Relaxed structures: R-3m Ti5Al2C3(0001) on P4/nmm SnO(001)

9 cells of Ti5Al2C3(0001) on 5 of SnO(001), with [10-10] along [110]; the film is strained by +1.3% and −2.5% in the plane and +0.5% along its normal. The learned potential PET-MAD placed the film on the substrate, for up to three pairs of terminations. DFT then relaxed up to 6 Å on each side of the interface, with the rest of the substrate held and the rest of the film rigid, and the same atoms of each slab alone.

The interface (18 Al, 27 C, 50 O, 50 Sn and 45 Ti atoms), relaxed in r2SCAN+rVV10:
190
Lattice="3.7972 3.7972 0 -11.3917 7.5945 0 0 0 51.2" pbc="T T F"
Sn -0.005 1.901 6.652
Sn -7.599 5.698 6.652
Sn -3.802 5.698 6.652
Sn -0.005 5.698 6.652
Sn -7.599 9.496 6.652
O -0.006 0.003 7.814
O -1.905 1.902 7.814
O 1.893 1.902 7.814
O -3.803 3.801 7.814
O -0.006 3.801 7.814
O -5.702 5.699 7.814
O -1.905 5.699 7.814
O -7.6 7.598 7.814
O -3.803 7.598 7.814
O -5.702 9.496 7.814
Sn -5.7 3.8 8.966
Sn -1.903 3.8 8.966
Sn 1.894 3.801 8.966
Sn -9.497 7.598 8.966
Sn -5.7 7.598 8.966
Sn 0 1.899 11.557
Sn -7.594 5.696 11.557
Sn -3.797 5.696 11.557
Sn 0 5.696 11.557
Sn -7.594 9.493 11.557
O 0 0 12.709
O -1.899 1.899 12.709
O 1.899 1.899 12.709
O -3.797 3.797 12.709
O 0 3.797 12.709
O -5.696 5.696 12.709
O -1.899 5.696 12.709
O -7.594 7.594 12.709
O -3.797 7.594 12.709
O -5.696 9.493 12.709
Sn -5.696 3.797 13.861
Sn -1.899 3.797 13.861
Sn 1.899 3.797 13.861
Sn -9.493 7.594 13.861
Sn -5.696 7.594 13.861
Sn 0 1.899 16.328
Sn -7.594 5.696 16.328
Sn -3.797 5.696 16.328
Sn 0 5.696 16.328
Sn -7.594 9.493 16.328
O 0 0 17.48
O -1.899 1.899 17.48
O 1.899 1.899 17.48
O -3.797 3.797 17.48
O 0 3.797 17.48
O -5.696 5.696 17.48
O -1.899 5.696 17.48
O -7.594 7.594 17.48
O -3.797 7.594 17.48
O -5.696 9.493 17.48
Sn -5.696 3.797 18.632
Sn -1.899 3.797 18.632
Sn 1.899 3.797 18.632
Sn -9.493 7.594 18.632
Sn -5.696 7.594 18.632
Sn 0 1.899 21.099
Sn -7.594 5.696 21.099
Sn -3.797 5.696 21.099
Sn 0 5.696 21.099
Sn -7.594 9.493 21.099
O 0 0 22.251
O -1.899 1.899 22.251
O 1.899 1.899 22.251
O -3.797 3.797 22.251
O 0 3.797 22.251
O -5.696 5.696 22.251
O -1.899 5.696 22.251
O -7.594 7.594 22.251
O -3.797 7.594 22.251
O -5.696 9.493 22.251
Sn -5.696 3.797 23.402
Sn -1.899 3.797 23.402
Sn 1.899 3.797 23.402
Sn -9.493 7.594 23.402
Sn -5.696 7.594 23.402
Sn 0.015 1.912 25.88
Sn -7.619 5.678 25.871
Sn -3.745 5.748 25.87
Sn -0.012 5.675 25.873
Sn -7.574 9.513 25.88
O -1.892 1.793 27.045
O 1.908 2.047 27.02
O -3.733 3.81 27.04
O -0.121 3.801 27.019
O -5.682 5.739 27.042
O -1.878 5.77 27.008
O -11.237 7.604 27.015
O -7.687 7.598 27.047
O -3.742 7.613 27.01
O -5.692 9.383 27.017
Sn -5.651 3.839 28.17
Sn -1.917 3.777 28.197
Sn 1.906 3.809 28.21
Sn -9.475 7.611 28.207
Sn -5.716 7.572 28.191
Ti -1.533 1.56 30.694
Ti 1.419 2.391 30.7
Ti -3.659 3.678 30.681
Ti -0.687 4.521 30.701
Ti -5.752 5.772 30.68
Ti -2.813 6.616 30.698
Ti -7.873 7.896 30.691
Ti -4.909 8.744 30.701
Ti -7.04 10.848 30.701
C -0.277 2.821 31.745
C 0.568 5.782 31.74
C -7.444 6.201 31.739
C -4.504 7.041 31.749
C -6.608 9.151 31.745
C 2.664 3.666 31.765
C -5.348 4.082 31.76
C -2.388 4.924 31.752
C -9.561 8.296 31.766
Ti 0.141 1.133 33.058
Ti -1.969 3.24 33.055
Ti 0.983 4.087 33.058
Ti -4.078 5.351 33.054
Ti -1.122 6.195 33.054
Ti -9.139 6.615 33.057
Ti -6.189 7.459 33.054
Ti -3.234 8.306 33.054
Ti -8.295 9.569 33.057
C -1.546 1.556 34.346
C 1.408 2.398 34.345
C -3.655 3.664 34.344
C -0.701 4.508 34.346
C -5.764 5.774 34.344
C -2.812 6.617 34.343
C -7.872 7.883 34.345
C -4.92 8.727 34.346
C -7.03 10.836 34.345
Ti -0.286 2.813 35.425
Ti 2.668 3.657 35.425
Ti -5.349 4.079 35.425
Ti -2.395 4.923 35.425
Ti 0.558 5.767 35.425
Ti -7.458 6.189 35.425
Ti -4.505 7.032 35.425
Ti -9.568 8.298 35.425
Ti -6.614 9.142 35.425
Al 0.133 1.122 37.715
Al -1.976 3.231 37.715
Al 0.977 4.075 37.715
Al -4.086 5.341 37.715
Al -1.132 6.185 37.715
Al -9.149 6.607 37.715
Al -6.195 7.45 37.715
Al -3.242 8.294 37.715
Al -8.305 9.56 37.715
Ti -0.28 2.818 39.969
Ti 2.674 3.661 39.969
Ti -5.343 4.083 39.969
Ti -2.389 4.927 39.969
Ti 0.564 5.771 39.969
Ti -7.452 6.193 39.969
Ti -4.499 7.037 39.969
Ti -9.562 8.302 39.969
Ti -6.608 9.146 39.969
C -1.542 1.554 41.117
C 1.411 2.398 41.117
C -3.652 3.664 41.117
C -0.698 4.508 41.117
C -5.761 5.773 41.117
C -2.808 6.617 41.117
C -7.871 7.883 41.117
C -4.917 8.727 41.117
C -7.027 10.836 41.117
Ti 0.148 1.136 42.281
Ti -1.962 3.245 42.281
Ti 0.991 4.089 42.281
Ti -4.072 5.355 42.281
Ti -1.118 6.199 42.281
Ti -9.134 6.621 42.281
Ti -6.181 7.464 42.281
Ti -3.228 8.308 42.281
Ti -8.291 9.574 42.281
Al -0.251 2.84 44.519
Al 2.702 3.684 44.519
Al -5.314 4.106 44.519
Al -2.361 4.95 44.519
Al 0.593 5.794 44.519
Al -7.424 6.216 44.519
Al -4.47 7.059 44.519
Al -9.533 8.325 44.519
Al -6.58 9.169 44.519

The strained slab of R-3m Ti5Al2C3(0001) alone (18 Al, 27 C and 45 Ti atoms), relaxed in r2SCAN+rVV10:
90
Lattice="3.7972 3.7972 0 -11.3917 7.5945 0 0 0 26.88" pbc="T T F"
Ti -1.514 1.581 6.539
Ti 1.439 2.425 6.539
Ti -3.624 3.69 6.539
Ti -0.67 4.534 6.539
Ti -5.733 5.8 6.539
Ti -2.78 6.644 6.538
Ti -7.843 7.91 6.539
Ti -4.889 8.753 6.539
Ti -6.999 10.863 6.539
C -0.256 2.838 7.577
C 2.697 3.682 7.577
C -5.319 4.104 7.577
C -2.366 4.948 7.577
C 0.588 5.791 7.577
C -7.428 6.213 7.577
C -4.475 7.057 7.577
C -9.538 8.323 7.577
C -6.585 9.167 7.577
Ti 0.167 1.151 8.904
Ti -1.943 3.261 8.904
Ti 1.011 4.105 8.904
Ti -4.052 5.37 8.904
Ti -1.099 6.214 8.904
Ti -9.115 6.636 8.904
Ti -6.162 7.48 8.904
Ti -3.209 8.324 8.904
Ti -8.271 9.589 8.904
C -1.521 1.573 10.189
C 1.433 2.417 10.189
C -3.63 3.683 10.189
C -0.677 4.527 10.189
C -5.74 5.792 10.189
C -2.786 6.636 10.189
C -7.849 7.902 10.189
C -4.896 8.746 10.189
C -7.005 10.855 10.189
Ti -0.262 2.831 11.27
Ti 2.691 3.675 11.27
Ti -5.325 4.097 11.27
Ti -2.372 4.941 11.27
Ti 0.582 5.784 11.27
Ti -7.435 6.206 11.27
Ti -4.481 7.05 11.27
Ti -9.544 8.316 11.27
Ti -6.591 9.16 11.27
Al 0.157 1.139 13.56
Al -1.953 3.249 13.56
Al 1.001 4.093 13.56
Al -4.062 5.359 13.56
Al -1.109 6.202 13.56
Al -9.125 6.624 13.56
Al -6.172 7.468 13.56
Al -3.218 8.312 13.56
Al -8.281 9.578 13.56
Ti -0.256 2.835 15.814
Ti 2.697 3.679 15.814
Ti -5.319 4.101 15.814
Ti -2.366 4.945 15.814
Ti 0.588 5.788 15.814
Ti -7.429 6.21 15.814
Ti -4.475 7.054 15.814
Ti -9.538 8.32 15.814
Ti -6.585 9.164 15.814
C -1.519 1.572 16.962
C 1.435 2.416 16.962
C -3.628 3.681 16.962
C -0.675 4.525 16.962
C -5.738 5.791 16.962
C -2.784 6.635 16.962
C -7.847 7.901 16.962
C -4.894 8.744 16.962
C -7.003 10.854 16.962
Ti 0.171 1.153 18.126
Ti -1.938 3.263 18.126
Ti 1.015 4.107 18.126
Ti -4.048 5.372 18.126
Ti -1.095 6.216 18.126
Ti -9.111 6.638 18.126
Ti -6.157 7.482 18.126
Ti -3.204 8.326 18.126
Ti -8.267 9.592 18.126
Al -0.227 2.858 20.364
Al 2.726 3.702 20.364
Al -5.29 4.124 20.364
Al -2.337 4.967 20.364
Al 0.616 5.811 20.364
Al -7.4 6.233 20.364
Al -4.447 7.077 20.364
Al -9.509 8.343 20.364
Al -6.556 9.187 20.364

The interface (18 Al, 27 C, 50 O, 50 Sn and 45 Ti atoms), relaxed in r2SCAN+rVV10:
190
Lattice="3.7972 3.7972 0 -11.3917 7.5945 0 0 0 51.2" pbc="T T F"
Sn -0.005 1.901 6.645
Sn -7.599 5.698 6.645
Sn -3.802 5.698 6.645
Sn -0.005 5.698 6.645
Sn -7.599 9.496 6.645
O -0.006 0.003 7.807
O -1.905 1.902 7.807
O 1.893 1.902 7.807
O -3.803 3.801 7.807
O -0.006 3.801 7.807
O -5.702 5.699 7.807
O -1.905 5.699 7.807
O -7.6 7.598 7.807
O -3.803 7.598 7.807
O -5.702 9.496 7.807
Sn -5.7 3.8 8.959
Sn -1.903 3.8 8.959
Sn 1.894 3.801 8.959
Sn -9.497 7.598 8.959
Sn -5.7 7.598 8.959
Sn 0 1.899 11.551
Sn -7.594 5.696 11.551
Sn -3.797 5.696 11.551
Sn 0 5.696 11.551
Sn -7.594 9.493 11.551
O 0 0 12.702
O -1.899 1.899 12.702
O 1.899 1.899 12.702
O -3.797 3.797 12.702
O 0 3.797 12.702
O -5.696 5.696 12.702
O -1.899 5.696 12.702
O -7.594 7.594 12.702
O -3.797 7.594 12.702
O -5.696 9.493 12.702
Sn -5.696 3.797 13.854
Sn -1.899 3.797 13.854
Sn 1.899 3.797 13.854
Sn -9.493 7.594 13.854
Sn -5.696 7.594 13.854
Sn 0 1.899 16.321
Sn -7.594 5.696 16.321
Sn -3.797 5.696 16.321
Sn 0 5.696 16.321
Sn -7.594 9.493 16.321
O 0 0 17.473
O -1.899 1.899 17.473
O 1.899 1.899 17.473
O -3.797 3.797 17.473
O 0 3.797 17.473
O -5.696 5.696 17.473
O -1.899 5.696 17.473
O -7.594 7.594 17.473
O -3.797 7.594 17.473
O -5.696 9.493 17.473
Sn -5.696 3.797 18.625
Sn -1.899 3.797 18.625
Sn 1.899 3.797 18.625
Sn -9.493 7.594 18.625
Sn -5.696 7.594 18.625
Sn 0 1.899 21.092
Sn -7.594 5.696 21.092
Sn -3.797 5.696 21.092
Sn 0 5.696 21.092
Sn -7.594 9.493 21.092
O 0 0 22.244
O -1.899 1.899 22.244
O 1.899 1.899 22.244
O -3.797 3.797 22.244
O 0 3.797 22.244
O -5.696 5.696 22.244
O -1.899 5.696 22.244
O -7.594 7.594 22.244
O -3.797 7.594 22.244
O -5.696 9.493 22.244
Sn -5.696 3.797 23.395
Sn -1.899 3.797 23.395
Sn 1.899 3.797 23.395
Sn -9.493 7.594 23.395
Sn -5.696 7.594 23.395
Sn 0.025 1.917 25.916
Sn -3.739 5.708 25.883
Sn 0.067 5.729 25.908
Sn -7.571 5.752 25.884
Sn -7.556 9.555 25.908
O -0.002 0.021 27.035
O 0.041 3.835 27.026
O -5.662 5.698 27.003
O -1.85 5.771 27.046
O -7.497 7.641 27.05
O -3.789 7.623 26.998
O -9.451 9.505 27.032
O -1.871 1.922 27.054
O -3.735 3.839 27.086
O -5.643 9.568 27.093
Sn -5.638 3.834 28.127
Sn 1.929 3.822 28.071
Sn -5.644 7.654 28.137
Sn -1.878 3.911 28.36
Sn -9.349 7.615 28.358
Al -1.07 2.773 30.723
Al 1.863 3.717 30.724
Al -6.181 4.169 30.733
Al -3.25 4.992 30.671
Al -0.246 5.832 30.683
Al -8.247 6.214 30.675
Al -5.284 7.068 30.736
Al -10.485 8.371 30.725
Al -7.415 9.187 30.68
Ti -0.708 1.146 32.947
Ti -2.801 3.274 32.928
Ti 0.139 4.109 32.917
Ti -4.917 5.372 32.931
Ti -1.96 6.219 32.926
Ti -9.971 6.647 32.927
Ti -7.025 7.488 32.93
Ti -4.076 8.33 32.929
Ti -9.136 9.585 32.917
C 0.561 2.413 34.013
C -4.499 3.684 34.014
C -1.544 4.528 34.016
C 1.401 5.369 34.017
C -6.611 5.791 34.016
C -3.656 6.634 34.015
C -8.717 7.903 34.016
C -5.763 8.746 34.015
C -7.876 10.848 34.016
Ti -1.124 2.839 35.31
Ti 1.827 3.679 35.307
Ti -3.232 4.948 35.308
Ti -0.281 5.792 35.306
Ti -8.296 6.215 35.308
Ti -5.342 7.057 35.309
Ti -2.391 7.901 35.309
Ti -10.406 8.323 35.309
Ti -7.452 9.166 35.306
C -0.701 1.151 36.599
C -2.811 3.26 36.599
C 0.142 4.104 36.599
C -4.921 5.37 36.599
C -1.967 6.214 36.599
C -7.03 7.479 36.599
C -4.077 8.323 36.599
C -9.14 9.589 36.599
C -6.186 10.433 36.599
Ti 0.558 2.41 37.688
Ti -4.505 3.676 37.688
Ti -1.551 4.52 37.688
Ti 1.402 5.363 37.688
Ti -6.614 5.785 37.688
Ti -3.661 6.629 37.688
Ti -8.724 7.895 37.688
Ti -5.77 8.739 37.688
Ti -7.88 10.848 37.688
Al -1.132 2.828 39.978
Al 1.821 3.672 39.978
Al -3.242 4.938 39.978
Al -0.288 5.781 39.978
Al -8.305 6.203 39.978
Al -5.351 7.047 39.978
Al -2.398 7.891 39.978
Al -10.414 8.313 39.978
Al -7.461 9.157 39.978
Ti 0.564 2.414 42.24
Ti -4.499 3.679 42.24
Ti -1.545 4.523 42.24
Ti 1.408 5.367 42.24
Ti -6.609 5.789 42.24
Ti -3.655 6.633 42.24
Ti -8.718 7.899 42.24
Ti -5.765 8.742 42.24
Ti -7.874 10.852 42.24
C -0.698 1.151 43.391
C -2.808 3.261 43.391
C 0.145 4.104 43.391
C -4.918 5.37 43.391
C -1.964 6.214 43.391
C -7.027 7.48 43.391
C -4.074 8.323 43.391
C -9.137 9.589 43.391
C -6.183 10.433 43.391
Ti -1.12 2.841 44.546
Ti 1.833 3.685 44.546
Ti -3.23 4.951 44.546
Ti -0.276 5.794 44.546
Ti -8.293 6.216 44.546
Ti -5.339 7.06 44.546
Ti -2.386 7.904 44.546
Ti -10.402 8.326 44.546
Ti -7.449 9.17 44.546

The strained slab of R-3m Ti5Al2C3(0001) alone (18 Al, 27 C and 45 Ti atoms), relaxed in r2SCAN+rVV10:
90
Lattice="3.7972 3.7972 0 -11.3917 7.5945 0 0 0 26.88" pbc="T T F"
Al -1.051 2.903 6.504
Al 1.902 3.748 6.505
Al -6.116 4.169 6.504
Al -3.161 5.012 6.504
Al -0.208 5.857 6.504
Al -8.224 6.279 6.504
Al -5.269 7.123 6.504
Al -10.334 8.388 6.504
Al -7.38 9.232 6.504
Ti -0.659 1.196 8.752
Ti -2.768 3.305 8.751
Ti 0.185 4.149 8.752
Ti -4.878 5.414 8.752
Ti -1.924 6.259 8.751
Ti -9.941 6.68 8.751
Ti -6.987 7.524 8.751
Ti -4.034 8.368 8.752
Ti -9.097 9.633 8.752
C -2.35 1.612 9.847
C 0.604 2.456 9.847
C -4.459 3.721 9.847
C -1.506 4.565 9.847
C -6.569 5.83 9.847
C -3.616 6.674 9.848
C -8.678 7.94 9.847
C -5.725 8.784 9.847
C -7.834 10.894 9.847
Ti -1.085 2.878 11.134
Ti 1.869 3.722 11.134
Ti -6.148 4.144 11.134
Ti -3.194 4.989 11.133
Ti -0.241 5.832 11.133
Ti -8.258 6.254 11.134
Ti -5.305 7.097 11.134
Ti -10.367 8.364 11.133
Ti -7.413 9.207 11.133
C -0.664 1.188 12.43
C -2.773 3.298 12.43
C 0.18 4.142 12.43
C -4.883 5.407 12.43
C -1.929 6.251 12.43
C -9.946 6.673 12.43
C -6.992 7.517 12.43
C -4.039 8.361 12.43
C -9.102 9.627 12.43
Ti -2.357 1.604 13.518
Ti 0.596 2.447 13.518
Ti -4.467 3.713 13.518
Ti -1.514 4.557 13.518
Ti -6.577 5.823 13.518
Ti -3.623 6.667 13.518
Ti -8.686 7.932 13.518
Ti -5.733 8.776 13.518
Ti -7.842 10.886 13.518
Al -1.094 2.865 15.808
Al 1.859 3.709 15.808
Al -6.157 4.131 15.808
Al -3.204 4.975 15.808
Al -0.25 5.819 15.808
Al -8.267 6.241 15.808
Al -5.314 7.084 15.808
Al -10.376 8.35 15.808
Al -7.423 9.194 15.808
Ti -2.352 1.607 18.07
Ti 0.602 2.451 18.07
Ti -4.461 3.717 18.07
Ti -1.508 4.561 18.07
Ti -6.571 5.826 18.07
Ti -3.617 6.67 18.07
Ti -8.68 7.936 18.07
Ti -5.727 8.78 18.07
Ti -7.836 10.889 18.07
C -0.661 1.188 19.222
C -2.77 3.298 19.222
C 0.183 4.142 19.222
C -4.88 5.407 19.222
C -1.926 6.251 19.222
C -9.943 6.673 19.222
C -6.989 7.517 19.222
C -4.036 8.361 19.222
C -9.099 9.627 19.222
Ti -1.083 2.878 20.376
Ti 1.871 3.722 20.376
Ti -6.145 4.144 20.376
Ti -3.192 4.988 20.376
Ti -0.239 5.832 20.376
Ti -8.255 6.254 20.376
Ti -5.302 7.098 20.376
Ti -10.365 8.363 20.376
Ti -7.411 9.207 20.376

The interface (18 Al, 27 C, 50 O, 50 Sn and 45 Ti atoms), relaxed in r2SCAN+rVV10:
190
Lattice="3.7972 3.7972 0 -11.3917 7.5945 0 0 0 51.2" pbc="T T F"
Sn -0.005 1.901 6.656
Sn -7.599 5.698 6.656
Sn -3.802 5.698 6.656
Sn -0.005 5.698 6.656
Sn -7.599 9.496 6.656
O -0.006 0.003 7.818
O -1.905 1.902 7.818
O 1.893 1.902 7.818
O -3.803 3.801 7.818
O -0.006 3.801 7.818
O -5.702 5.699 7.818
O -1.905 5.699 7.818
O -7.6 7.598 7.818
O -3.803 7.598 7.818
O -5.702 9.496 7.818
Sn -5.7 3.8 8.97
Sn -1.903 3.8 8.97
Sn 1.894 3.801 8.97
Sn -9.497 7.598 8.97
Sn -5.7 7.598 8.97
Sn 0 1.899 11.562
Sn -7.594 5.696 11.562
Sn -3.797 5.696 11.562
Sn 0 5.696 11.562
Sn -7.594 9.493 11.562
O 0 0 12.713
O -1.899 1.899 12.713
O 1.899 1.899 12.713
O -3.797 3.797 12.713
O 0 3.797 12.713
O -5.696 5.696 12.713
O -1.899 5.696 12.713
O -7.594 7.594 12.713
O -3.797 7.594 12.713
O -5.696 9.493 12.713
Sn -5.696 3.797 13.865
Sn -1.899 3.797 13.865
Sn 1.899 3.797 13.865
Sn -9.493 7.594 13.865
Sn -5.696 7.594 13.865
Sn 0 1.899 16.332
Sn -7.594 5.696 16.332
Sn -3.797 5.696 16.332
Sn 0 5.696 16.332
Sn -7.594 9.493 16.332
O 0 0 17.484
O -1.899 1.899 17.484
O 1.899 1.899 17.484
O -3.797 3.797 17.484
O 0 3.797 17.484
O -5.696 5.696 17.484
O -1.899 5.696 17.484
O -7.594 7.594 17.484
O -3.797 7.594 17.484
O -5.696 9.493 17.484
Sn -5.696 3.797 18.636
Sn -1.899 3.797 18.636
Sn 1.899 3.797 18.636
Sn -9.493 7.594 18.636
Sn -5.696 7.594 18.636
Sn 0 1.899 21.103
Sn -7.594 5.696 21.103
Sn -3.797 5.696 21.103
Sn 0 5.696 21.103
Sn -7.594 9.493 21.103
O 0 0 22.255
O -1.899 1.899 22.255
O 1.899 1.899 22.255
O -3.797 3.797 22.255
O 0 3.797 22.255
O -5.696 5.696 22.255
O -1.899 5.696 22.255
O -7.594 7.594 22.255
O -3.797 7.594 22.255
O -5.696 9.493 22.255
Sn -5.696 3.797 23.406
Sn -1.899 3.797 23.406
Sn 1.899 3.797 23.406
Sn -9.493 7.594 23.406
Sn -5.696 7.594 23.406
Sn -0.061 1.846 25.913
Sn -7.609 5.633 25.892
Sn -3.843 5.628 25.914
Sn -0.025 5.668 25.91
Sn -7.647 9.47 25.891
O -0.032 3.746 27.017
O -3.812 3.764 27.05
O -1.942 5.662 27.022
O -7.596 7.563 27
O -5.72 9.484 27.002
O -1.925 1.867 27.054
O 3.736 3.74 27.106
O -5.746 5.622 27.111
O -3.886 7.538 27.055
O -9.542 9.402 27.062
Sn -1.928 3.763 28.075
Sn -9.547 7.543 28.149
Sn -5.741 7.536 28.137
Sn 1.862 3.676 28.335
Sn -2.015 7.546 28.354
Al 0.277 1.729 30.714
Al -1.808 3.843 30.729
Al 1.119 4.787 30.744
Al -6.888 5.151 30.705
Al -3.94 5.949 30.71
Al -0.861 6.783 30.738
Al -8.955 7.196 30.745
Al -6.059 8.088 30.745
Al -8.106 10.183 30.698
Ti -0.085 3.457 32.915
Ti 2.851 4.29 32.94
Ti -5.169 4.715 32.938
Ti -2.208 5.578 32.915
Ti -7.265 6.832 32.932
Ti -4.311 7.667 32.934
Ti -9.389 8.945 32.935
Ti -6.428 9.791 32.932
Ti -3.04 2.624 32.952
C -1.356 2.193 34.098
C 1.589 3.034 34.096
C -3.469 4.306 34.097
C -0.513 5.15 34.093
C -5.582 6.409 34.094
C -2.628 7.251 34.096
C -10.645 7.675 34.096
C -7.689 8.523 34.093
C -4.734 9.365 34.092
Ti 0.329 1.773 35.244
Ti -1.772 3.891 35.237
Ti 1.172 4.726 35.245
Ti -6.844 5.146 35.242
Ti -3.889 5.991 35.243
Ti -0.936 6.835 35.245
Ti -8.95 7.259 35.239
Ti -5.997 8.105 35.238
Ti -8.111 10.21 35.243
Al -3.023 2.638 37.514
Al -0.069 3.482 37.514
Al 2.884 4.326 37.514
Al -5.133 4.748 37.514
Al -2.179 5.592 37.514
Al -7.242 6.857 37.514
Al -4.289 7.701 37.514
Al -9.352 8.967 37.514
Al -6.398 9.811 37.514
Ti 0.347 1.788 39.806
Ti -1.763 3.898 39.806
Ti 1.19 4.741 39.806
Ti -6.826 5.163 39.806
Ti -3.873 6.007 39.806
Ti -0.919 6.851 39.806
Ti -8.935 7.273 39.806
Ti -5.982 8.117 39.806
Ti -8.092 10.226 39.806
C -1.346 2.205 40.888
C 1.608 3.049 40.888
C -3.455 4.314 40.888
C -0.502 5.158 40.888
C -5.565 6.424 40.888
C -2.611 7.268 40.888
C -10.628 7.69 40.888
C -7.674 8.534 40.888
C -4.721 9.377 40.888
Ti -3.036 2.627 42.175
Ti -0.082 3.471 42.175
Ti 2.871 4.314 42.175
Ti -5.146 4.736 42.175
Ti -2.192 5.58 42.175
Ti -7.255 6.846 42.175
Ti -4.302 7.69 42.175
Ti -9.365 8.956 42.175
Ti -6.411 9.799 42.175
C 0.336 1.777 43.494
C -1.773 3.887 43.494
C 1.18 4.731 43.494
C -6.836 5.153 43.494
C -3.883 5.997 43.494
C -0.929 6.84 43.494
C -8.946 7.262 43.494
C -5.992 8.106 43.494
C -8.102 10.216 43.494
Ti -1.359 2.191 44.559
Ti 1.595 3.035 44.559
Ti -3.468 4.301 44.559
Ti -0.515 5.144 44.559
Ti -5.578 6.41 44.559
Ti -2.625 7.254 44.559
Ti -10.641 7.676 44.559
Ti -7.688 8.52 44.559
Ti -4.734 9.364 44.559

The strained slab of R-3m Ti5Al2C3(0001) alone (18 Al, 27 C and 45 Ti atoms), relaxed in r2SCAN+rVV10:
90
Lattice="3.7972 3.7972 0 -11.3917 7.5945 0 0 0 26.88" pbc="T T F"
Al 0.265 1.708 6.516
Al -1.843 3.818 6.516
Al 1.11 4.662 6.516
Al -6.907 5.083 6.517
Al -3.953 5.927 6.516
Al -1 6.771 6.516
Al -9.017 7.193 6.516
Al -6.063 8.037 6.516
Al -8.173 10.147 6.516
Ti -3.1 2.563 8.743
Ti -0.147 3.407 8.743
Ti 2.806 4.251 8.743
Ti -5.21 4.672 8.743
Ti -2.256 5.516 8.743
Ti -7.32 6.782 8.743
Ti -4.366 7.626 8.743
Ti -9.429 8.892 8.743
Ti -6.476 9.735 8.743
C -1.411 2.142 9.908
C 1.542 2.986 9.908
C -3.521 4.252 9.908
C -0.568 5.096 9.908
C -5.631 6.361 9.908
C -2.677 7.205 9.908
C -10.694 7.627 9.908
C -7.74 8.471 9.908
C -4.787 9.315 9.908
Ti 0.28 1.725 11.05
Ti -1.829 3.835 11.05
Ti 1.124 4.679 11.05
Ti -6.892 5.1 11.05
Ti -3.939 5.944 11.05
Ti -0.985 6.788 11.05
Ti -9.002 7.21 11.05
Ti -6.048 8.054 11.05
Ti -8.158 10.163 11.05
Al -3.08 2.585 13.321
Al -0.126 3.429 13.321
Al 2.827 4.273 13.321
Al -5.189 4.695 13.321
Al -2.236 5.538 13.321
Al -7.299 6.804 13.321
Al -4.345 7.648 13.321
Al -9.408 8.914 13.321
Al -6.455 9.758 13.321
Ti 0.29 1.735 15.613
Ti -1.82 3.844 15.613
Ti 1.134 4.688 15.613
Ti -6.883 5.11 15.613
Ti -3.929 5.954 15.613
Ti -0.976 6.798 15.613
Ti -8.992 7.22 15.613
Ti -6.039 8.063 15.613
Ti -8.148 10.173 15.613
C -1.402 2.152 16.695
C 1.551 2.995 16.695
C -3.512 4.261 16.695
C -0.558 5.105 16.695
C -5.621 6.371 16.695
C -2.668 7.215 16.695
C -10.684 7.637 16.695
C -7.731 8.48 16.695
C -4.778 9.324 16.695
Ti -3.093 2.574 17.982
Ti -0.139 3.417 17.982
Ti 2.814 4.261 17.982
Ti -5.202 4.683 17.982
Ti -2.249 5.527 17.982
Ti -7.312 6.793 17.982
Ti -4.358 7.637 17.982
Ti -9.421 8.902 17.982
Ti -6.468 9.746 17.982
C 0.28 1.724 19.301
C -1.83 3.834 19.301
C 1.124 4.678 19.301
C -6.893 5.099 19.301
C -3.939 5.943 19.301
C -0.986 6.787 19.301
C -9.002 7.209 19.301
C -6.049 8.053 19.301
C -8.159 10.162 19.301
Ti -1.416 2.138 20.366
Ti 1.538 2.982 20.366
Ti -3.525 4.247 20.366
Ti -0.572 5.091 20.366
Ti -5.635 6.357 20.366
Ti -2.681 7.201 20.366
Ti -10.698 7.623 20.366
Ti -7.744 8.467 20.366
Ti -4.791 9.31 20.366
